Relaxed structures: Pm-3n Nb3Te(110) on Fm-3m TiN(100)

2 cells of Nb3Te(110) on 9 of TiN(100), with [1-1-1] along [011]; the film is strained by +4.7% and −1.3% in the plane and −0.8% along its normal. The learned potential PET-MAD placed the film on the substrate, for up to three pairs of terminations. DFT then relaxed up to 6 Å on each side of the interface, with the rest of the substrate held and the rest of the film rigid, and the same atoms of each slab alone.

The interface (54 N, 48 Nb, 16 Te and 54 Ti atoms), relaxed in r2SCAN+rVV10:
172
Lattice="-8.9787 0 0 -2.9929 -8.9787 0 0 0 40.32" pbc="T T F"
N -8.977 -5.986 7.034
N -5.984 -5.986 7.034
N -2.992 -5.986 7.034
N -8.977 -2.993 7.034
N -5.984 -2.993 7.034
N -2.992 -2.993 7.034
N -8.977 0 7.034
N -5.984 0 7.034
N -2.991 0 7.034
Ti -10.475 -7.485 7.216
Ti -7.482 -7.485 7.216
Ti -4.489 -7.485 7.216
Ti -7.482 -4.492 7.216
Ti -4.489 -4.492 7.216
Ti -1.496 -4.492 7.216
Ti -7.482 -1.499 7.216
Ti -4.489 -1.499 7.216
Ti -1.496 -1.499 7.216
N -10.475 -7.484 9.197
N -7.482 -7.484 9.197
N -4.49 -7.484 9.197
Ti -8.981 -5.988 9.217
Ti -5.988 -5.988 9.217
Ti -2.995 -5.988 9.217
N -7.482 -4.491 9.197
N -4.49 -4.491 9.197
N -1.497 -4.491 9.197
Ti -8.981 -2.995 9.217
Ti -5.988 -2.995 9.217
Ti -2.995 -2.995 9.217
N -7.483 -1.498 9.197
N -4.49 -1.498 9.197
N -1.497 -1.498 9.197
Ti -5.988 -0.002 9.217
Ti -2.995 -0.002 9.217
Ti -0.002 -0.002 9.217
Ti -10.478 -7.482 11.298
Ti -7.485 -7.482 11.298
Ti -4.492 -7.482 11.298
N -8.979 -5.987 11.327
N -5.986 -5.987 11.327
N -2.993 -5.987 11.327
Ti -7.485 -4.49 11.298
Ti -4.492 -4.49 11.298
Ti -1.499 -4.49 11.298
N -8.979 -2.994 11.327
N -5.986 -2.994 11.327
N -2.993 -2.994 11.327
Ti -7.485 -1.497 11.298
Ti -4.492 -1.497 11.298
Ti -1.499 -1.497 11.298
N -5.986 -0.001 11.327
N -2.993 -0.001 11.327
N -0.001 -0.001 11.327
N -10.476 -7.494 13.396
N -7.483 -7.486 13.416
N -4.492 -7.492 13.395
Ti -8.98 -5.987 13.434
Ti -5.986 -5.977 13.419
Ti -2.996 -5.995 13.419
N -7.484 -4.478 13.397
N -4.49 -4.48 13.395
N -1.499 -4.486 13.417
Ti -8.973 -2.991 13.429
Ti -5.989 -2.977 13.436
Ti -2.995 -2.99 13.433
N -7.484 -1.497 13.442
N -4.492 -1.492 13.43
N -1.497 -1.501 13.429
Ti -8.979 -0.016 13.436
Ti -5.994 -0.002 13.429
Ti -2.994 -0.004 13.434
Ti -10.495 -7.49 15.492
Ti -7.473 -7.508 15.545
Ti -4.494 -7.499 15.494
N -8.981 -5.985 15.485
N -5.982 -5.986 15.499
N -2.999 -5.985 15.499
Ti -7.466 -4.481 15.494
Ti -4.487 -4.472 15.493
Ti -1.509 -4.461 15.546
N -8.985 -8.976 15.572
N -5.983 -8.978 15.566
N -8.976 -2.996 15.574
N -5.988 -2.981 15.563
N -2.999 -2.993 15.566
Ti -7.484 -1.496 15.617
Ti -4.48 -1.484 15.611
Ti -1.509 -1.509 15.61
N -8.98 -0.011 15.561
Ti -3.066 -6.072 17.539
Ti -8.983 -5.986 17.456
Ti -5.913 -5.897 17.537
Ti -11.948 -8.967 17.634
N -4.484 -7.47 17.627
N -10.505 -7.447 17.642
N -7.48 -7.421 17.65
N -10.48 -4.547 17.649
N -7.455 -4.526 17.646
N -4.496 -4.5 17.628
Ti -6.012 -3.002 17.638
N -4.481 -1.466 17.646
N -1.508 -1.525 17.646
Ti -9.069 -8.887 17.69
Ti -5.923 -8.854 17.672
Ti -8.89 -3.083 17.694
Ti -3.059 -3.113 17.673
N -7.484 -1.495 17.783
Nb -7.379 -6.67 19.653
Nb -10.583 -5.275 19.657
Nb -1.414 -1.704 19.678
Nb -4.575 -1.275 19.678
Nb -7.486 -1.486 20.021
Nb -4.492 -5.968 20.5
Nb -2.984 -8.117 20.561
Nb -6.004 -3.822 20.57
Nb -5.994 -8.786 21.325
Nb -8.994 -7.707 21.315
Nb -8.97 -4.231 21.316
Nb -2.991 -3.159 21.327
Te -6.76 -6.007 22.349
Te -5.296 -1.49 22.342
Te -0.696 -1.47 22.341
Te -2.225 -5.937 22.351
Nb -10.482 -8.738 23.223
Nb -4.498 -7.668 23.207
Nb -4.488 -4.273 23.209
Nb -7.482 -3.203 23.224
Nb -7.49 -8.23 24.149
Nb -1.495 -3.711 24.149
Nb -8.982 -5.97 24.17
Nb -2.996 -1.481 24.153
Nb -3.004 -6.522 25.076
Nb -5.982 -5.418 25.075
Nb -5.997 -2.033 25.076
Nb -8.975 -0.929 25.075
Te -9.73 -8.215 25.99
Te -5.241 -8.215 25.992
Te -8.234 -3.726 25.992
Te -3.745 -3.725 25.99
Nb -7.495 -6.524 26.907
Nb -10.471 -5.417 26.907
Nb -1.509 -2.035 26.907
Nb -4.485 -0.927 26.907
Nb -4.492 -5.971 27.813
Nb -7.485 -1.481 27.813
Nb -2.996 -8.216 27.854
Nb -5.989 -3.726 27.854
Nb -5.996 -8.768 28.776
Nb -8.976 -7.663 28.777
Nb -8.989 -4.279 28.776
Nb -2.99 -3.173 28.777
Te -6.738 -5.976 29.656
Te -2.248 -5.962 29.658
Te -5.241 -1.472 29.658
Te -0.752 -1.486 29.656
Nb -10.536 -8.797 30.608
Nb -4.437 -7.624 30.608
Nb -4.55 -4.308 30.608
Nb -7.43 -3.135 30.608
Nb -7.484 -8.217 31.425
Nb -1.498 -3.728 31.425
Nb -8.98 -5.972 31.466
Nb -2.994 -1.483 31.466
Nb -2.934 -6.436 32.384
Nb -6.048 -5.505 32.385
Nb -5.927 -1.946 32.384
Nb -9.041 -1.016 32.385
Te -9.737 -8.211 33.326
Te -5.232 -8.222 33.326
Te -8.225 -3.733 33.326
Te -3.751 -3.721 33.326

The strained slab of Pm-3n Nb3Te(110) alone (48 Nb and 16 Te atoms), relaxed in r2SCAN+rVV10:
64
Lattice="-8.9787 0 0 -2.9929 -8.9787 0 0 0 26.88" pbc="T T F"
Nb -7.339 -6.34 6.612
Nb -10.621 -5.587 6.612
Nb -1.353 -1.85 6.612
Nb -4.636 -1.098 6.612
Nb -2.997 -8.206 7.54
Nb -4.491 -5.96 7.545
Nb -5.99 -3.717 7.54
Nb -7.484 -1.471 7.545
Nb -6.032 -8.809 8.147
Nb -8.939 -7.601 8.147
Nb -9.025 -4.319 8.147
Nb -2.953 -3.111 8.147
Te -6.751 -5.977 9.281
Te -2.233 -5.945 9.281
Te -5.226 -1.455 9.281
Te -0.765 -1.488 9.281
Nb -10.463 -8.736 10.128
Nb -4.507 -7.676 10.128
Nb -4.477 -4.247 10.128
Nb -7.5 -3.186 10.128
Nb -7.485 -8.206 11.044
Nb -1.499 -3.716 11.044
Nb -8.982 -5.961 11.09
Nb -2.996 -1.472 11.09
Nb -3.003 -6.512 11.998
Nb -5.982 -5.409 11.998
Nb -5.996 -2.023 11.998
Nb -8.975 -0.919 11.998
Te -9.73 -8.205 12.913
Te -5.241 -8.205 12.914
Te -8.234 -3.716 12.914
Te -3.744 -3.716 12.913
Nb -7.495 -6.515 13.829
Nb -10.47 -5.407 13.829
Nb -1.509 -2.026 13.829
Nb -4.485 -0.918 13.829
Nb -4.492 -5.961 14.736
Nb -7.485 -1.472 14.736
Nb -2.996 -8.206 14.776
Nb -5.989 -3.717 14.776
Nb -5.996 -8.759 15.699
Nb -8.975 -7.653 15.699
Nb -8.989 -4.269 15.699
Nb -2.989 -3.164 15.699
Te -6.738 -5.966 16.578
Te -2.248 -5.952 16.58
Te -5.241 -1.463 16.58
Te -0.752 -1.477 16.578
Nb -10.536 -8.788 17.53
Nb -4.436 -7.615 17.531
Nb -4.55 -4.298 17.53
Nb -7.429 -3.125 17.531
Nb -7.484 -8.208 18.348
Nb -1.498 -3.718 18.348
Nb -8.979 -5.963 18.388
Nb -2.994 -1.474 18.388
Nb -2.934 -6.426 19.306
Nb -6.048 -5.496 19.307
Nb -5.927 -1.937 19.306
Nb -9.041 -1.007 19.307
Te -9.737 -8.201 20.248
Te -5.232 -8.213 20.249
Te -8.225 -3.723 20.249
Te -3.751 -3.712 20.248
